Relaxed structures: Fm-3m MgO(100) on R3m InSe(0001)

5 cells of MgO(100) on 3 of InSe(0001), with [001] along [1-210]; the film is strained by −0.1% and −3.9% in the plane and +1.4% along its normal. The learned potential PET-MAD placed the film on the substrate, for up to three pairs of terminations. DFT then relaxed up to 6 Å on each side of the interface, with the rest of the substrate held and the rest of the film rigid, and the same atoms of each slab alone.

The strained slab of Fm-3m MgO(100) alone (45 Mg and 45 O atoms), relaxed in r2SCAN+rVV10:
90
Lattice="4.022 0 0 -2.011 10.4495 0 0 0 30.24" pbc="T T F"
O -0.004 1.942 6.591
Mg 2.007 1.942 6.63
Mg -0.004 4.032 6.63
O 2.007 4.032 6.591
O -0.004 6.122 6.591
Mg 2.007 6.122 6.63
Mg -0.004 8.212 6.63
O 2.007 8.212 6.591
O -0.004 10.302 6.591
Mg 2.007 10.302 6.63
Mg -0.004 1.942 8.738
O 2.007 1.942 8.745
O -0.004 4.032 8.745
Mg 2.007 4.032 8.738
Mg -0.004 6.122 8.738
O 2.007 6.122 8.745
O -0.004 8.212 8.745
Mg 2.007 8.212 8.738
Mg -0.004 10.302 8.738
O 2.007 10.302 8.745
O -0.004 1.942 10.87
Mg 2.007 1.942 10.87
Mg -0.004 4.032 10.87
O 2.007 4.032 10.87
O -0.004 6.122 10.87
Mg 2.007 6.122 10.87
Mg -0.004 8.212 10.87
O 2.007 8.212 10.87
O -0.004 10.302 10.87
Mg 2.007 10.302 10.87
Mg -0.004 1.943 12.998
O 2.007 1.943 12.998
O -0.004 4.032 12.998
Mg 2.007 4.032 12.998
Mg -0.004 6.122 12.998
O 2.007 6.122 12.998
O -0.004 8.212 12.998
Mg 2.007 8.212 12.998
Mg -0.004 10.302 12.998
O 2.007 10.302 12.998
O -0.004 1.943 15.12
Mg 2.007 1.943 15.12
Mg -0.004 4.032 15.12
O 2.007 4.032 15.12
O -0.004 6.122 15.12
Mg 2.007 6.122 15.12
Mg -0.004 8.212 15.12
O 2.007 8.212 15.12
O -0.004 10.302 15.12
Mg 2.007 10.302 15.12
Mg -0.004 1.943 17.242
O 2.007 1.943 17.242
O -0.004 4.032 17.242
Mg 2.007 4.032 17.242
Mg -0.004 6.122 17.242
O 2.007 6.122 17.242
O -0.004 8.212 17.242
Mg 2.007 8.212 17.242
Mg -0.004 10.302 17.242
O 2.007 10.302 17.242
O -0.005 1.941 19.347
O 2.006 4.031 19.347
O -0.005 6.121 19.347
O 2.006 8.211 19.347
O -0.005 10.301 19.347
Mg 2.007 1.941 19.367
Mg -0.004 4.031 19.367
Mg 2.007 6.121 19.367
Mg -0.004 8.211 19.367
Mg 2.007 10.301 19.367
Mg -0.005 1.941 21.485
O 2.005 1.94 21.465
O -0.006 4.03 21.465
Mg 2.006 4.031 21.485
Mg -0.005 6.121 21.485
O 2.005 6.12 21.465
O -0.006 8.21 21.465
Mg 2.006 8.21 21.485
Mg -0.005 10.3 21.485
O 2.005 10.3 21.465
O -0.005 1.939 23.61
Mg 2.006 1.939 23.598
Mg -0.005 4.029 23.598
O 2.006 4.029 23.61
O -0.005 6.119 23.61
Mg 2.006 6.119 23.598
Mg -0.005 8.209 23.598
O 2.006 8.209 23.61
O -0.005 10.299 23.61
Mg 2.006 10.299 23.598
